Relaxed structures from a DFT study of the Σ41 (338)[1-10] symmetric tilt grain boundary in bcc Mo

They can include metastable forms and reference structures, such as a clean host or a free molecule. Learned potentials proposed many of the starting structures, and made any amorphous part.

One form of the boundary (Mo76), relaxed in r2SCAN:
76
Lattice="4.4559 0 0 -2.2279 10.0874 0 0 0 26.9589" pbc="T T T"
Mo 1.114 9.151 0.027
Mo 1.114 6.423 0.401
Mo 1.114 3.769 0.702
Mo 1.114 1.05 1.054
Mo -1.114 8.385 1.435
Mo -1.114 5.709 1.815
Mo 3.342 3.05 2.086
Mo 3.342 0.312 2.412
Mo 1.114 7.65 2.839
Mo 1.114 5.008 3.22
Mo 1.114 2.326 3.439
Mo -1.114 9.618 3.768
Mo -1.114 6.921 4.394
Mo 3.342 4.277 4.616
Mo 3.342 1.549 4.764
Mo 1.114 8.807 5.096
Mo 1.114 6.226 5.826
Mo 1.114 3.495 5.926
Mo 1.114 0.729 5.996
Mo 3.342 2.635 7.283
Mo -1.114 5.391 7.321
Mo 1.114 9.977 7.257
Mo -1.114 8.042 7.551
Mo 1.114 0.694 8.553
Mo 1.114 3.419 8.659
Mo 1.114 6.122 8.804
Mo 1.114 8.728 9.419
Mo 3.342 1.462 9.806
Mo 3.342 4.169 9.984
Mo -1.114 6.814 10.231
Mo -1.114 9.514 10.762
Mo 1.114 2.219 11.144
Mo 1.114 4.895 11.383
Mo 1.114 7.545 11.721
Mo 3.342 0.197 12.14
Mo 3.342 2.94 12.499
Mo -1.114 5.607 12.774
Mo -1.114 8.278 13.126
Mo 1.114 0.937 13.507
Mo 1.114 3.664 13.88
Mo 1.114 6.318 14.181
Mo 1.114 9.037 14.534
Mo 3.342 1.703 14.915
Mo 3.342 4.378 15.295
Mo -1.114 7.038 15.566
Mo -1.114 9.776 15.891
Mo 1.114 2.438 16.319
Mo 1.114 5.079 16.7
Mo 1.114 7.761 16.918
Mo 3.342 0.47 17.247
Mo 3.342 3.166 17.874
Mo -1.114 5.811 18.096
Mo -1.114 8.539 18.243
Mo 1.114 1.281 18.576
Mo 1.114 3.861 19.306
Mo 1.114 6.593 19.405
Mo 1.114 9.358 19.475
Mo 1.114 0.11 20.736
Mo 3.342 4.696 20.8
Mo -1.114 7.452 20.762
Mo 3.342 2.046 21.031
Mo 1.114 9.393 22.033
Mo 1.114 6.668 22.138
Mo 1.114 3.965 22.283
Mo 1.114 1.359 22.898
Mo -1.114 8.625 23.285
Mo -1.114 5.918 23.464
Mo 3.342 3.273 23.711
Mo 3.342 0.574 24.241
Mo 1.114 7.869 24.623
Mo 1.114 5.192 24.862
Mo 1.114 2.543 25.201
Mo -1.114 9.891 25.619
Mo -1.114 7.148 25.978
Mo 3.342 4.481 26.253
Mo 3.342 1.809 26.605

One form of the boundary (Mo70), relaxed in r2SCAN:
70
Lattice="4.4559 0 0 -2.2279 10.0874 0 0 0 24.8519" pbc="T T T"
Mo 2.228 6.561 0.262
Mo 2.228 3.922 0.593
Mo 2.228 1.238 0.852
Mo 0 8.524 1.225
Mo 0 5.828 1.748
Mo 0 3.188 2.003
Mo 0 0.474 2.192
Mo 2.228 7.733 2.566
Mo 2.228 5.137 3.181
Mo 2.228 2.433 3.324
Mo 0 9.791 3.431
Mo 0 7.05 4.459
Mo 0 1.642 4.701
Mo 0 4.401 4.664
Mo 2.228 8.971 4.726
Mo 0 9.825 5.986
Mo 2.228 2.504 6.063
Mo 2.228 5.231 6.156
Mo 2.228 7.807 6.884
Mo 0 0.557 7.21
Mo 0 3.287 7.37
Mo 0 5.926 7.588
Mo 0 8.625 8.21
Mo 2.228 1.339 8.535
Mo 2.228 4.026 8.778
Mo 2.228 6.655 9.145
Mo 2.228 9.401 9.556
Mo 0 2.066 9.879
Mo 0 4.732 10.185
Mo 0 7.383 10.548
Mo 2.228 0.056 10.916
Mo 2.228 2.8 11.273
Mo 2.228 5.448 11.624
Mo 2.228 8.128 11.941
Mo 0 0.801 12.29
Mo 0 3.527 12.688
Mo 0 6.165 13.019
Mo 0 8.85 13.278
Mo 2.228 1.563 13.651
Mo 2.228 4.259 14.174
Mo 2.228 6.9 14.429
Mo 2.228 9.613 14.618
Mo 0 2.355 14.991
Mo 0 4.951 15.607
Mo 0 7.655 15.75
Mo 2.228 0.297 15.857
Mo 2.228 3.038 16.885
Mo 2.228 5.687 17.09
Mo 2.228 8.446 17.127
Mo 0 1.117 17.152
Mo 2.228 0.262 18.412
Mo 0 7.583 18.489
Mo 0 4.856 18.582
Mo 0 2.28 19.31
Mo 2.228 9.53 19.636
Mo 2.228 6.8 19.796
Mo 2.228 4.162 20.014
Mo 2.228 1.463 20.636
Mo 0 8.748 20.961
Mo 0 6.061 21.204
Mo 0 3.432 21.571
Mo 0 0.686 21.982
Mo 2.228 8.021 22.305
Mo 2.228 5.355 22.611
Mo 2.228 2.704 22.974
Mo 0 10.031 23.342
Mo 0 7.288 23.699
Mo 0 4.639 24.05
Mo 0 1.96 24.367
Mo 2.228 9.287 24.716

One form of the boundary (Mo150), relaxed in r2SCAN:
150
Lattice="8.9117 0 0 2.2279 10.0874 0 0 0 26.6161" pbc="T T T"
Mo 5.575 8.921 0.015
Mo 10.023 8.93 0.014
Mo 5.57 6.205 0.369
Mo 10.028 6.2 0.362
Mo 5.571 3.537 0.643
Mo 1.114 3.544 0.661
Mo 1.119 0.822 1.025
Mo 5.567 0.83 1.011
Mo 3.343 8.173 1.415
Mo 7.799 8.174 1.402
Mo 3.348 5.491 1.754
Mo 7.792 5.497 1.751
Mo 3.343 2.817 2.043
Mo 7.798 2.819 2.025
Mo 3.346 0.055 2.417
Mo 7.795 0.081 2.395
Mo 5.57 7.446 2.847
Mo 10.027 7.435 2.811
Mo 1.112 4.79 3.144
Mo 5.573 4.783 3.138
Mo 1.119 2.088 3.385
Mo 5.565 2.095 3.382
Mo 3.352 9.39 3.785
Mo 7.788 9.39 3.778
Mo 3.365 6.713 4.288
Mo 7.776 6.718 4.292
Mo 3.341 4.057 4.516
Mo 7.799 4.055 4.511
Mo 3.343 1.305 4.735
Mo 7.797 1.351 4.703
Mo 10.027 8.613 5.112
Mo 5.567 8.617 5.471
Mo 5.565 5.996 5.708
Mo 10.03 6.01 5.706
Mo 1.131 3.292 5.832
Mo 5.553 3.287 5.83
Mo 1.191 0.514 5.969
Mo 5.494 0.518 5.965
Mo 3.397 8.062 6.967
Mo 7.743 8.073 6.963
Mo 3.336 5.315 7.129
Mo 7.805 5.361 7.136
Mo 3.342 2.466 7.154
Mo 7.798 2.659 7.177
Mo 10.027 10.048 7.197
Mo 1.112 0.872 8.407
Mo 5.571 0.874 8.403
Mo 1.106 3.625 8.503
Mo 5.577 3.618 8.496
Mo 10.027 6.335 8.593
Mo 5.569 6.369 8.565
Mo 5.566 9.023 8.705
Mo 10.025 8.921 9.312
Mo 3.342 1.637 9.624
Mo 7.796 1.655 9.657
Mo 3.349 4.379 9.775
Mo 7.791 4.391 9.796
Mo 3.375 7.058 9.976
Mo 7.764 7.064 9.981
Mo 3.364 9.721 10.586
Mo 7.772 9.723 10.589
Mo 1.12 2.434 10.953
Mo 5.563 2.438 10.952
Mo 5.57 5.13 11.163
Mo 10.023 5.135 11.159
Mo 5.567 7.789 11.428
Mo 10.025 7.754 11.543
Mo 3.344 0.403 11.922
Mo 7.794 0.42 11.969
Mo 3.342 3.166 12.285
Mo 7.796 3.164 12.298
Mo 3.354 5.83 12.547
Mo 7.784 5.839 12.556
Mo 3.349 8.509 12.915
Mo 7.79 8.511 12.921
Mo 1.117 1.158 13.322
Mo 5.565 1.167 13.323
Mo 1.112 3.888 13.67
Mo 5.57 3.882 13.677
Mo 10.025 6.544 13.969
Mo 5.569 6.551 13.951
Mo 5.573 9.257 14.319
Mo 10.021 9.265 14.333
Mo 3.341 1.914 14.71
Mo 7.797 1.915 14.723
Mo 3.347 4.591 15.059
Mo 7.792 4.596 15.062
Mo 3.342 7.269 15.333
Mo 7.796 7.271 15.351
Mo 3.345 10.006 15.703
Mo 7.793 10.032 15.725
Mo 1.113 2.652 16.119
Mo 5.57 2.641 16.155
Mo 5.566 5.305 16.447
Mo 10.027 5.297 16.452
Mo 5.575 7.993 16.69
Mo 10.02 7.999 16.693
Mo 3.352 0.697 17.086
Mo 7.787 0.698 17.093
Mo 3.364 3.369 17.6
Mo 7.775 3.375 17.596
Mo 3.341 6.033 17.819
Mo 7.799 6.03 17.824
Mo 3.343 8.736 18.011
Mo 7.796 8.782 18.043
Mo 1.112 1.475 18.42
Mo 5.573 1.47 18.779
Mo 1.109 4.078 19.014
Mo 5.575 4.091 19.016
Mo 5.587 6.8 19.138
Mo 10.008 6.795 19.14
Mo 5.645 9.57 19.273
Mo 9.949 9.574 19.277
Mo 3.397 2.014 20.271
Mo 7.743 2.026 20.275
Mo 3.335 4.726 20.444
Mo 7.803 4.772 20.437
Mo 1.112 0.04 20.505
Mo 3.341 7.428 20.485
Mo 7.798 7.621 20.462
Mo 5.569 9.214 21.711
Mo 10.028 9.216 21.715
Mo 5.563 6.469 21.804
Mo 10.033 6.462 21.811
Mo 5.57 3.718 21.873
Mo 1.112 3.752 21.901
Mo 5.574 1.064 22.013
Mo 1.115 1.166 22.62
Mo 7.798 8.45 22.932
Mo 3.344 8.433 22.965
Mo 3.349 5.696 23.104
Mo 7.79 5.708 23.083
Mo 3.376 3.024 23.289
Mo 7.765 3.03 23.284
Mo 3.368 0.364 23.897
Mo 7.776 0.366 23.894
Mo 5.576 7.65 24.26
Mo 10.02 7.654 24.261
Mo 1.116 4.952 24.467
Mo 5.569 4.957 24.471
Mo 5.572 2.298 24.736
Mo 1.114 2.334 24.851
Mo 7.796 9.685 25.23
Mo 3.346 9.668 25.277
Mo 3.343 6.923 25.606
Mo 7.798 6.922 25.593
Mo 3.356 4.248 25.864
Mo 7.786 4.257 25.855
Mo 3.35 1.576 26.229
Mo 7.791 1.579 26.223

One form of the boundary (Mo146), relaxed in r2SCAN:
146
Lattice="8.9117 0 0 -2.2279 10.0874 0 0 0 25.9027" pbc="T T T"
Mo 1.11 7.171 0.092
Mo 5.576 7.166 0.089
Mo 1.114 4.453 0.416
Mo 5.576 4.461 0.403
Mo 1.115 1.734 0.729
Mo 5.57 1.745 0.72
Mo -1.115 9.122 1.133
Mo 3.343 9.118 1.123
Mo 3.342 6.442 1.485
Mo -1.11 6.453 1.477
Mo 3.341 3.733 1.762
Mo 7.806 3.727 1.772
Mo 3.339 0.985 2.119
Mo 7.807 0.975 2.122
Mo 1.108 8.395 2.595
Mo 5.574 8.39 2.587
Mo 5.587 5.721 2.845
Mo 1.103 5.723 2.861
Mo 1.103 2.974 3.129
Mo 5.593 2.999 3.094
Mo 5.573 0.236 3.476
Mo 1.114 0.217 3.571
Mo -1.127 7.693 4.02
Mo 3.355 7.669 3.981
Mo 3.344 4.999 4.205
Mo 7.806 4.994 4.202
Mo 7.839 2.211 4.431
Mo 3.339 2.258 4.38
Mo 1.181 9.587 5.151
Mo 1.137 6.906 5.417
Mo 5.551 6.871 5.431
Mo 5.427 9.482 5.367
Mo 1.095 4.157 5.518
Mo 5.606 4.182 5.508
Mo 5.773 1.44 5.677
Mo 0.942 1.315 5.846
Mo -1.109 6.158 6.736
Mo -1.128 8.857 6.664
Mo 3.343 1.918 6.819
Mo 7.804 3.409 6.772
Mo 3.353 4.65 6.875
Mo 3.331 7.351 6.936
Mo 3.282 9.906 7.575
Mo 1.135 2.706 8.043
Mo 5.537 2.677 8.032
Mo 1.093 5.393 8.132
Mo 5.589 5.391 8.139
Mo 5.638 8.114 8.245
Mo 1.014 8.06 8.27
Mo 7.848 0.691 8.549
Mo 3.274 0.632 8.937
Mo 7.791 3.449 9.348
Mo 3.348 3.467 9.345
Mo -1.126 6.156 9.536
Mo 3.346 6.187 9.523
Mo -1.139 8.825 9.742
Mo 3.359 8.81 9.849
Mo 1.091 1.429 10.292
Mo 5.58 1.407 10.28
Mo 1.126 4.196 10.647
Mo 5.551 4.179 10.652
Mo 1.11 6.884 10.886
Mo 5.57 6.881 10.887
Mo 5.579 9.564 11.176
Mo 1.101 9.547 11.255
Mo 7.797 2.172 11.647
Mo 3.337 2.179 11.67
Mo 3.342 4.919 11.999
Mo 7.795 4.92 12.001
Mo -1.12 7.618 12.29
Mo 3.345 7.616 12.297
Mo 1.105 0.219 12.662
Mo 5.577 0.224 12.672
Mo 1.107 2.921 13.041
Mo 5.573 2.917 13.044
Mo 1.108 5.626 13.355
Mo 5.569 5.634 13.367
Mo 1.113 8.343 13.671
Mo 5.569 8.354 13.68
Mo 3.341 0.969 14.074
Mo 7.799 0.965 14.085
Mo 3.342 3.645 14.436
Mo 7.794 3.634 14.428
Mo -1.122 6.36 14.723
Mo 3.343 6.354 14.713
Mo -1.123 9.112 15.074
Mo 3.344 9.103 15.071
Mo 1.109 1.698 15.538
Mo 5.576 1.692 15.546
Mo 1.097 4.367 15.797
Mo 5.581 4.364 15.812
Mo 1.091 7.088 16.045
Mo 5.581 7.113 16.081
Mo 1.111 9.852 16.427
Mo 5.57 9.87 16.523
Mo 3.329 2.419 16.933
Mo 7.811 2.395 16.972
Mo -1.122 5.094 17.153
Mo 3.339 5.088 17.156
Mo 3.345 7.829 17.332
Mo -1.155 7.876 17.382
Mo 5.503 0.5 18.102
Mo 1.257 0.606 18.319
Mo 1.133 3.217 18.383
Mo 5.547 3.182 18.368
Mo 1.078 5.905 18.459
Mo 5.589 5.93 18.469
Mo 0.911 8.648 18.629
Mo 5.742 8.773 18.797
Mo 7.812 1.231 19.616
Mo 7.793 3.929 19.687
Mo -1.121 6.678 19.723
Mo 3.331 5.437 19.826
Mo 3.341 8.169 19.771
Mo 3.353 2.737 19.887
Mo 3.402 0.181 20.526
Mo 1.147 7.41 20.983
Mo 5.549 7.381 20.994
Mo 1.094 4.696 21.091
Mo 5.591 4.694 21.083
Mo 1.046 1.974 21.196
Mo 5.67 2.027 21.221
Mo -1.164 9.396 21.501
Mo 3.41 9.456 21.888
Mo -1.107 6.639 22.3
Mo 3.336 6.621 22.296
Mo 3.338 3.9 22.474
Mo 7.81 3.931 22.487
Mo 7.823 1.263 22.694
Mo 3.325 1.277 22.8
Mo 1.104 8.68 23.231
Mo 5.593 8.659 23.243
Mo 1.132 5.908 23.603
Mo 5.558 5.891 23.598
Mo 1.114 3.206 23.839
Mo 5.573 3.204 23.837
Mo 1.105 0.523 24.128
Mo 5.583 0.54 24.207
Mo -1.114 7.915 24.598
Mo 3.347 7.908 24.621
Mo -1.111 5.168 24.952
Mo 3.342 5.169 24.95
Mo 3.339 2.472 25.248
Mo 7.804 2.47 25.242
Mo 1.106 9.863 25.623
Mo 5.579 9.868 25.613

The cleaved cell (Mo76), relaxed in r2SCAN:
76
Lattice="4.4559 0 0 -2.2279 10.0874 0 0 0 39.9589" pbc="T T F"
Mo 3.345 0.07 7.024
Mo 3.345 2.574 7.324
Mo -1.111 5.335 7.679
Mo -1.111 7.992 7.986
Mo 1.117 0.689 8.19
Mo 1.117 3.355 8.521
Mo 1.117 6.095 8.866
Mo 1.117 8.823 9.179
Mo 3.345 1.494 9.622
Mo 3.345 4.197 9.925
Mo -1.111 6.898 10.279
Mo -1.111 9.585 10.64
Mo 1.117 2.202 10.98
Mo 1.117 4.896 11.314
Mo 1.117 7.59 11.663
Mo 3.345 0.211 12.028
Mo 3.345 2.925 12.413
Mo -1.111 5.616 12.731
Mo -1.111 8.319 13.068
Mo 1.117 0.949 13.421
Mo 1.117 3.652 13.781
Mo 1.117 6.337 14.095
Mo 1.117 9.055 14.432
Mo 3.345 1.706 14.816
Mo 3.345 4.395 15.202
Mo -1.111 7.061 15.493
Mo -1.111 9.799 15.814
Mo 1.117 2.457 16.225
Mo 1.117 5.088 16.6
Mo 1.117 7.772 16.829
Mo 3.345 0.476 17.164
Mo 3.345 3.168 17.773
Mo -1.111 5.822 18.009
Mo -1.111 8.549 18.171
Mo 1.117 1.296 18.494
Mo 1.117 3.876 19.216
Mo 1.117 6.59 19.313
Mo 1.117 9.341 19.392
Mo 1.117 0.156 20.667
Mo 3.345 4.702 20.689
Mo -1.111 7.463 20.677
Mo 3.345 2.052 20.797
Mo 1.117 9.401 21.942
Mo 1.117 6.67 22.029
Mo 1.117 3.949 22.18
Mo 1.117 1.355 22.836
Mo -1.111 8.615 23.191
Mo -1.111 5.899 23.366
Mo 3.345 3.258 23.609
Mo 3.345 0.564 24.161
Mo 1.117 7.863 24.517
Mo 1.117 5.185 24.755
Mo 1.117 2.523 25.125
Mo -1.111 9.874 25.544
Mo -1.111 7.136 25.875
Mo 3.345 4.454 26.16
Mo 3.345 1.784 26.521
Mo 1.117 9.139 26.887
Mo 1.117 6.419 27.236
Mo 1.117 3.744 27.549
Mo 1.117 1.024 27.936
Mo -1.111 8.402 28.301
Mo -1.111 5.709 28.653
Mo 3.345 3.018 28.97
Mo 3.345 0.32 29.314
Mo 1.117 7.713 29.683
Mo 1.117 5.01 30.037
Mo 1.117 2.311 30.338
Mo -1.111 9.637 30.782
Mo -1.111 6.904 31.093
Mo 3.345 4.167 31.44
Mo 3.345 1.505 31.766
Mo 1.117 8.812 31.971
Mo 1.117 6.148 32.283
Mo 1.117 3.389 32.637
Mo 1.117 0.884 32.934
